Relaxed surfaces of Sr3CaSi8 (R32)

Miller indices refer to the conventional cell with roughly a = 9.2 Å, c = 11.3 Å. A slab's termination, or an adsorbate's site, needn't be the most stable one. Unless it was free, the lattice is the bulk crystal's, which may come from another functional.

A (11-20) slab (3 Ca, 24 Si and 9 Sr atoms), relaxed in r2SCAN with the first 14 atoms held:
36
Lattice="6.4968 0 0 0.0582 9.2082 0 0 0 29.1508" pbc="T T F"
Sr 4.878 1.153 12.284
Sr 1.677 8.056 12.284
Si 1.959 1.853 13.446
Sr 0.029 4.604 13.425
Si 4.595 7.355 13.446
Si 3.575 3.457 14.113
Si 2.98 5.751 14.113
Si 0.337 1.137 15.017
Si 6.218 8.071 15.017
Ca 3.248 0 15.72
Si 5.17 2.699 15.72
Si 1.385 6.509 15.72
Sr 1.648 3.452 16.867
Sr 4.907 5.757 16.867
Sr 1.52 3.52 8.009
Si 4.684 2.667 8.75
Si 1.899 6.453 8.783
Sr 6.477 9.033 8.812
Si 3.016 1.092 9.503
Si 3.518 7.951 9.596
Si 6.133 3.445 10.5
Si 0.394 5.7 10.471
Ca 3.375 4.694 11.029
Si 1.364 1.897 11.113
Si 5.208 7.271 11.152
Si 1.968 6.493 18.022
Si 4.603 2.754 18.054
Sr 0.133 9.136 18.124
Si 2.911 1.171 18.597
Si 3.62 8.1 18.619
Si 6.288 3.517 19.642
Si 0.237 5.856 19.558
Ca 3.186 4.734 20.188
Si 1.509 2.016 20.391
Si 5.007 7.241 20.381
Sr 4.692 1.088 21.149

A (11-20) slab (3 Ca, 24 Si and 9 Sr atoms), relaxed in r2SCAN with the first 12 atoms held:
36
Lattice="6.4968 0 0 0.0582 9.2082 0 0 0 28.2471" pbc="T T F"
Si 6.189 3.467 12.284
Si 0.366 5.742 12.284
Si 1.356 1.905 12.986
Ca 3.277 4.604 12.986
Si 5.199 7.303 12.986
Sr 4.878 1.153 14.134
Sr 1.677 8.056 14.134
Si 1.959 1.853 15.296
Sr 0.029 4.604 15.275
Si 4.595 7.355 15.296
Si 3.575 3.457 15.964
Si 2.98 5.751 15.964
Si 0.205 1.105 7.799
Si 6.35 8.103 7.799
Ca 3.248 0 8.288
Si 4.965 2.604 8.348
Si 1.59 6.604 8.348
Sr 1.675 3.469 9.334
Sr 4.88 5.739 9.334
Si 4.598 2.74 10.689
Si 1.957 6.469 10.689
Sr 0 0 10.763
Si 2.958 1.168 11.361
Si 3.597 8.04 11.361
Si 0.33 1.152 16.903
Si 6.225 8.057 16.903
Ca 3.248 0 17.483
Si 5.156 2.702 17.58
Si 1.398 6.506 17.58
Sr 1.628 3.474 18.874
Sr 4.927 5.734 18.874
Si 4.765 2.7 19.922
Si 1.79 6.508 19.922
Sr 0 0 20.1
Si 3.101 1.109 20.365
Si 3.454 8.099 20.365

A (01-12) slab (6 Ca, 48 Si and 18 Sr atoms), relaxed in r2SCAN with the first 28 atoms held:
72
Lattice="9.1672 0 0 0 12.9935 0 0 0 29.2123" pbc="T T F"
Sr 6.872 0.058 12.304
Ca 4.584 3.307 12.304
Sr 6.872 6.555 12.304
Ca 4.584 9.803 12.304
Si 3.881 0.395 13.442
Si 3.881 6.891 13.442
Si 7.561 3.009 13.451
Sr 1.147 4.936 13.457
Si 7.561 9.506 13.451
Sr 1.147 11.433 13.457
Si 0 1.414 14.209
Si 2.309 2.018 14.157
Si 0 7.911 14.209
Si 2.309 8.514 14.157
Si 4.584 5.228 15.003
Si 4.584 11.725 15.003
Si 6.893 4.625 15.055
Si 6.893 11.121 15.055
Sr 5.731 1.706 15.756
Si 2.977 3.633 15.761
Si 8.464 6.248 15.771
Sr 5.731 8.203 15.756
Si 2.977 10.13 15.761
Si 8.464 12.744 15.771
Sr 2.289 0.087 16.908
Ca 0 3.336 16.908
Sr 2.289 6.584 16.908
Ca 0 9.832 16.908
Sr 2.226 12.782 7.993
Ca 0.021 3.445 8.236
Si 2.92 2.966 8.729
Si 8.49 0.38 8.769
Sr 5.422 4.886 8.805
Si 8.195 6.445 8.768
Si 3.287 9.791 8.78
Sr 6.02 11.405 8.806
Si 4.534 1.355 9.483
Si 6.863 1.978 9.46
Si 6.933 8.232 9.636
Si 4.59 8.115 9.803
Si 2.288 4.509 10.469
Si 0.019 11.761 10.454
Si 9.164 5.207 10.584
Si 2.312 11.067 10.573
Sr 1.152 8.148 10.671
Si 7.495 3.589 11.142
Si 3.809 6.24 11.147
Si 7.629 10.033 11.119
Si 3.925 12.702 11.149
Sr 1.178 1.645 11.213
Si 8.438 6.939 18.027
Si 2.989 9.551 18.044
Si 8.462 0.36 18.097
Si 2.965 3.119 18.112
Sr 5.631 4.892 18.14
Sr 5.86 11.556 18.109
Si 4.581 7.889 18.685
Si 6.882 8.601 18.684
Si 4.577 1.48 18.796
Si 6.893 2.007 18.777
Si 0.097 5.232 19.563
Si 8.984 11.562 19.618
Si 2.433 4.831 19.727
Si 2.164 11.208 19.658
Si 7.673 3.643 20.31
Sr 1.126 8.245 20.265
Si 3.809 12.789 20.281
Sr 1.139 1.731 20.4
Si 3.875 6.584 20.559
Si 7.522 9.891 20.59
Ca 4.534 9.91 20.964
Sr 6.903 6.583 21.218

A (10-10) slab (4 Ca, 32 Si and 12 Sr atoms), relaxed in r2SCAN:
48
Lattice="9.1672 0 0 0 11.303 0 0 0 25.1535" pbc="T T F"
Si 5.835 10.226 7.936
Sr 3.74 7.583 8.079
Si 6.963 0.906 8.347
Si 5.293 4.927 8.487
Si 0.113 6.195 8.49
Si 0.163 1.114 8.55
Sr 2.236 3.799 8.69
Ca 8.946 9.34 8.677
Si 5.298 2.579 8.825
Si 6.955 6.454 8.889
Sr 3.236 0.116 9.276
Si 6.273 8.586 9.626
Sr 7.911 3.709 10.307
Si 1.561 6.45 10.364
Si 2.286 8.69 10.677
Si 0.668 1.207 10.901
Si 4.611 2.334 11.149
Si 4.6 8.978 11.263
Sr 6.884 11.249 11.339
Ca 4.51 5.602 11.403
Si 0.727 10.238 11.625
Si 2.324 2.676 11.815
Sr 8.105 7.482 11.933
Si 1.595 4.916 12.208
Si 6.179 2.619 12.946
Sr 3.522 0.054 13.22
Si 6.907 4.859 13.339
Si 5.311 8.6 13.528
Ca 9.094 1.933 13.75
Sr 2.301 7.589 13.814
Si 0.016 9.86 13.891
Si 0.028 5.202 14.004
Si 5.252 6.328 14.252
Si 6.87 10.148 14.477
Si 6.145 1.086 14.789
Sr 3.328 3.826 14.847
Si 1.69 10.252 15.527
Sr 7.819 7.419 15.878
Si 2.372 1.081 16.264
Si 0.714 4.956 16.329
Sr 6.82 3.736 16.464
Ca 4.362 9.498 16.476
Si 4.747 6.421 16.603
Si 4.697 1.34 16.664
Si 0.71 2.609 16.666
Si 2.38 6.63 16.806
Sr 8.324 11.256 17.074
Si 1.252 8.612 17.218

A (0001) slab (6 Ca, 48 Si and 18 Sr atoms), relaxed in r2SCAN:
72
Lattice="9.1672 0 0 0 15.8781 0 0 0 26.703" pbc="T T F"
Ca 9.076 0.029 8.014
Si 8.2 2.913 8.423
Si 2.927 15.245 8.393
Si 0.029 5.135 8.515
Si 2.384 5.476 8.531
Si 4.534 13.391 8.49
Si 6.958 13.642 8.483
Si 8.049 7.172 8.699
Si 3.562 11.295 8.677
Sr 5.709 4.888 9.287
Sr 1.627 8.628 9.293
Sr 6.737 10.383 9.349
Sr 5.71 0.63 9.496
Sr 2.204 2.544 9.518
Sr 0.971 12.742 9.549
Si 8.482 2.26 10.7
Si 2.966 6.207 10.729
Si 2.307 15.313 10.709
Si 6.867 7.368 10.761
Si 3.996 10.22 10.784
Si 7.485 14.202 10.751
Si 4.588 7.934 11.044
Si 9.165 15.871 11.107
Ca 0.017 5.344 11.515
Ca 4.581 13.185 11.569
Si 4.594 2.682 11.813
Si 9.159 10.553 11.752
Si 3.862 0.398 12.225
Si 6.921 3.189 12.213
Si 8.487 8.301 12.194
Si 2.301 11.096 12.181
Si 7.566 12.323 12.198
Si 2.972 4.407 12.253
Sr 1.144 2.013 13.348
Sr 5.772 5.941 13.344
Sr 6.837 0 13.352
Sr 2.28 7.939 13.352
Sr 5.772 9.937 13.359
Sr 1.144 13.865 13.355
Si 7.566 3.555 14.505
Si 2.301 4.782 14.522
Si 8.487 7.577 14.509
Si 2.972 11.471 14.45
Si 6.921 12.689 14.49
Si 3.862 15.48 14.478
Si 4.594 13.196 14.89
Si 9.159 5.325 14.951
Ca 4.581 2.693 15.134
Ca 0.017 10.534 15.188
Si 9.165 0.007 15.596
Si 4.588 7.944 15.659
Si 3.996 5.659 15.919
Si 6.867 8.51 15.942
Si 2.307 0.565 15.994
Si 7.485 1.676 15.952
Si 2.966 9.671 15.974
Si 8.482 13.618 16.003
Sr 0.971 3.136 17.154
Sr 2.204 13.334 17.185
Sr 5.71 15.248 17.207
Sr 6.737 5.495 17.354
Sr 1.627 7.25 17.41
Sr 5.709 10.99 17.416
Si 3.562 4.583 18.026
Si 8.049 8.706 18.004
Si 6.958 2.236 18.22
Si 4.534 2.487 18.213
Si 2.384 10.402 18.172
Si 0.029 10.743 18.188
Si 2.927 0.633 18.31
Si 8.2 12.965 18.28
Ca 9.076 15.849 18.689

A (11-23) slab (4 Ca, 32 Si and 12 Sr atoms), relaxed in r2SCAN with the first 22 atoms held:
48
Lattice="6.4968 0 0 -0.0291 14.5011 0 0 0 26.6184" pbc="T T F"
Si 1.93 7.41 11.184
Si 0.307 9.127 11.364
Sr 1.619 1.454 11.493
Sr 6.468 12.325 11.493
Si 4.537 2.778 11.788
Si 1.327 5.203 11.868
Sr 4.849 6.53 12.218
Ca 3.219 10.155 12.219
Si 3.516 13.342 12.362
Si 5.141 0.605 12.571
Si 2.922 3.921 13.097
Si 6.131 9.849 13.521
Si 1.901 13.218 14.095
Si 0.307 0.434 14.275
Sr 6.468 3.632 14.403
Sr 1.59 7.262 14.403
Si 4.508 8.586 14.699
Si 1.298 11.012 14.779
Ca 3.219 1.462 15.13
Sr 4.82 12.339 15.128
Si 3.516 4.649 15.272
Si 5.112 6.413 15.481
Si 6.316 12.582 7.833
Si 1.845 1.681 8.401
Si 0.207 3.393 8.354
Sr 1.74 10.19 8.556
Sr 0.014 6.509 8.685
Si 1.414 13.976 8.87
Sr 4.893 0.738 8.956
Si 4.659 11.483 9.003
Si 3.378 7.447 9.271
Ca 3.204 4.256 9.398
Si 5.041 9.215 9.648
Si 2.94 12.667 10.166
Si 6.172 4.029 10.591
Si 2.907 9.752 16.005
Si 6.087 1.087 16.445
Si 1.813 4.593 17.05
Si 0.135 6.307 17.358
Sr 6.434 9.498 17.383
Si 1.398 2.279 17.474
Sr 1.526 13.072 17.646
Ca 3.174 7.297 17.746
Si 4.542 14.3 17.76
Sr 4.935 3.619 18.083
Si 4.919 12.101 18.232
Si 3.266 10.35 18.278
Si 3 1.236 18.748

A (21-31) slab (4 Ca, 32 Si and 12 Sr atoms), relaxed in r2SCAN with the first 22 atoms held:
48
Lattice="6.4968 0 0 0.0873 14.553 0 0 0 26.5256" pbc="T T F"
Si 6.189 0.624 11.15
Si 1.443 13.474 11.325
Sr 0.058 6.575 11.447
Sr 1.706 10.21 11.451
Si 3.604 5.27 11.739
Si 0.366 2.783 11.866
Ca 3.277 1.482 12.175
Sr 4.965 12.398 12.177
Si 4.625 9.18 12.333
Si 3.009 7.447 12.462
Si 5.199 4.044 13.025
Si 2.047 12.697 13.5
Si 6.248 9.364 14.05
Si 1.414 7.66 14.225
Sr 0.029 0.762 14.347
Sr 1.677 4.397 14.351
Si 3.662 14.009 14.639
Si 0.424 11.523 14.766
Sr 4.936 6.585 15.077
Ca 3.336 10.222 15.075
Si 4.595 3.366 15.233
Si 2.98 1.633 15.362
Si 2.151 9.657 7.928
Si 1.544 4.74 8.366
Si 6.336 6.43 8.353
Sr 0.134 12.203 8.483
Sr 1.603 1.512 8.68
Si 0.271 8.638 8.813
Si 3.589 11.162 8.936
Ca 3.34 7.188 9.068
Si 4.762 0.493 9.233
Sr 4.902 3.769 9.209
Si 3.112 13.383 9.552
Si 5.218 9.861 10.127
Si 1.967 3.974 10.599
Si 5.25 12.792 15.939
Si 2.041 6.949 16.426
Si 6.318 3.51 16.995
Si 1.523 1.777 17.296
Sr 1.741 13.063 17.269
Si 0.316 5.777 17.574
Sr 0.105 9.45 17.55
Si 3.569 8.29 17.67
Ca 3.104 4.37 17.818
Sr 4.868 0.792 17.879
Si 3.241 10.485 18.063
Si 4.921 12.174 18.225
Si 4.938 6.613 18.58

A (10-14) slab (4 Ca, 32 Si and 12 Sr atoms), relaxed in r2SCAN:
48
Lattice="9.1672 0 0 0 11.2359 0 0 0 25.2416" pbc="T T F"
Si 5.635 2.939 8.05
Sr 7.729 5.607 8.106
Si 4.468 0.973 8.45
Si 6.185 8.256 8.385
Si 2.078 0.636 8.526
Sr 2.496 3.833 8.538
Si 2.165 7.094 8.523
Si 6.184 10.562 8.849
Si 4.503 6.761 8.918
Ca 0.044 9.318 8.852
Sr 8.245 1.757 9.308
Si 5.196 4.632 9.689
Sr 3.548 9.484 10.34
Si 0.741 6.753 10.389
Si 0.009 4.51 10.75
Si 1.655 0.722 10.873
Si 6.827 10.883 11.171
Si 6.852 4.183 11.314
Ca 4.601 2.004 11.36
Sr 6.908 7.548 11.421
Si 1.606 2.965 11.664
Si 9.126 10.496 11.803
Sr 3.329 5.73 11.982
Si 0.711 8.253 12.264
Si 5.295 10.597 12.977
Sr 7.913 1.884 13.26
Si 4.542 8.354 13.438
Si 6.19 4.649 13.577
Sr 2.324 0.066 13.82
Si 2.268 3.431 13.928
Ca 0.017 5.61 13.882
Si 2.243 7.967 14.071
Si 6.239 6.892 14.369
Si 4.592 3.104 14.492
Si 5.325 0.861 14.853
Sr 8.132 9.366 14.902
Si 0.612 2.982 15.553
Sr 3.661 5.857 15.934
Si 9.086 0.853 16.324
Si 1.6 8.287 16.392
Ca 4.627 9.532 16.39
Si 6.749 0.52 16.719
Sr 7.079 3.781 16.703
Si 6.662 6.978 16.716
Si 9.052 6.641 16.792
Si 1.601 10.594 16.857
Sr 3.145 2.007 17.136
Si 1.051 4.675 17.192

A (10-11) slab (2 Ca, 16 Si and 6 Sr atoms), relaxed in r2SCAN with the first 10 atoms held:
24
Lattice="6.4968 0 0 -0.0291 6.4967 0 0 0 27.3786" pbc="T T F"
Ca 3.19 3.292 11.278
Si 1.901 0.374 11.582
Si 6.102 3.602 12.578
Sr 4.82 0.051 12.9
Si 1.269 5.205 13.182
Si 4.479 3 14.197
Sr 1.561 1.684 14.526
Si 2.864 4.608 14.855
Si 5.082 1.408 15.87
Sr 6.409 4.936 16.152
Si 4.531 3.002 7.719
Sr 1.652 1.651 7.997
Si 2.881 4.514 8.482
Si 5.15 1.342 9.304
Sr 6.346 4.872 9.56
Si 3.452 6.206 9.976
Si 0.251 1.962 10.982
Si 3.41 6.273 16.483
Si 0.239 2.039 17.441
Ca 3.083 3.297 17.778
Si 1.834 0.396 18.174
Si 5.897 3.57 19.045
Sr 4.929 0.104 19.388
Si 1.227 5.005 19.457

A (02-21) slab (3 Ca, 24 Si and 9 Sr atoms), relaxed in r2SCAN with the first 14 atoms held:
36
Lattice="9.1672 0 0 -4.5836 7.9865 0 0 0 26.2514" pbc="T T F"
Si 6.893 0.009 11.061
Sr 2.289 2.678 11.445
Si -2.274 5.347 11.83
Si -0.703 3.609 12.181
Si 4.584 4.884 12.22
Si -1.607 7.592 12.209
Ca 0 0.024 13.318
Sr 5.731 2.019 13.32
Sr 1.147 6.014 13.315
Si 2.977 0.442 14.426
Si 0 3.15 14.416
Si 3.881 4.425 14.455
Si 2.309 2.687 14.806
Sr -2.295 5.356 15.191
Sr 6.807 0.004 7.84
Si 2.243 2.717 8.312
Si 3.785 0.841 8.396
Si 3.103 4.975 8.404
Si -0.146 2.394 8.455
Sr 5.706 3.321 9.487
Sr -3.462 7.406 9.508
Ca 0.126 5.267 9.646
Si 4.589 0.499 10.656
Si -0.691 1.729 10.717
Si 2.964 5.749 10.679
Si 6.895 0.061 15.555
Si 3.928 6.334 15.844
Si 7.544 2.312 15.914
Si 0.013 7.479 15.892
Ca 4.803 2.309 17.214
Sr 0.758 0.659 17.387
Sr 1.316 5.01 17.372
Si 4.605 5.281 17.903
Si -1.303 3.246 18.077
Si -0.974 7.424 18.054
Si -2.243 5.433 18.201

A (12-32) slab (4 Ca, 32 Si and 12 Sr atoms), relaxed in r2SCAN with the first 22 atoms held:
48
Lattice="9.2084 0 0 0.0411 11.2359 0 0 0 25.1787" pbc="T T F"
Ca 4.625 9.358 10.624
Si 8.069 2.976 10.762
Si 6.469 6.75 10.878
Si 1.14 3.357 11.3
Sr 3.462 5.616 11.288
Si 1.166 7.871 11.305
Sr 1.183 11.232 11.284
Si 6.518 4.517 11.721
Si 8.084 8.223 11.802
Sr 4.604 1.867 11.951
Si 7.336 10.459 12.178
Si 2.78 8.254 13.001
Ca 0.021 5.618 13.275
Si 3.506 10.472 13.412
Si 1.865 3.01 13.529
Sr 8.066 1.876 13.938
Sr 5.788 7.492 13.935
Si 5.785 10.853 13.95
Si 5.77 4.131 13.955
Si 1.914 0.777 14.371
Si 3.48 4.483 14.452
Sr 0.041 9.364 14.602
Si 2.398 4.588 7.94
Ca 0.419 1.917 8.306
Si 1.88 10.533 8.293
Si 3.538 6.587 8.358
Sr 5.57 3.636 8.496
Si 5.75 0.363 8.61
Si 5.923 6.835 8.564
Sr 8.019 9.394 8.621
Si 3.479 0.752 9.013
Si 1.967 8.274 9.022
Sr 9.059 5.74 9.331
Si 2.817 2.949 9.646
Si 7.304 0.769 10.347
Si 2.695 6.705 14.831
Si 7.463 4.643 15.536
Ca 4.444 1.756 15.758
Si 8.164 6.774 16.279
Si 6.538 10.568 16.268
Sr 3.445 9.373 16.598
Si 1.374 0.657 16.687
Sr 0.973 3.826 16.659
Si 1.272 7.06 16.694
Si 8.196 0.923 16.887
Si 6.515 8.267 16.895
Si 6.932 2.848 17.07
Sr 4.934 5.547 17.13
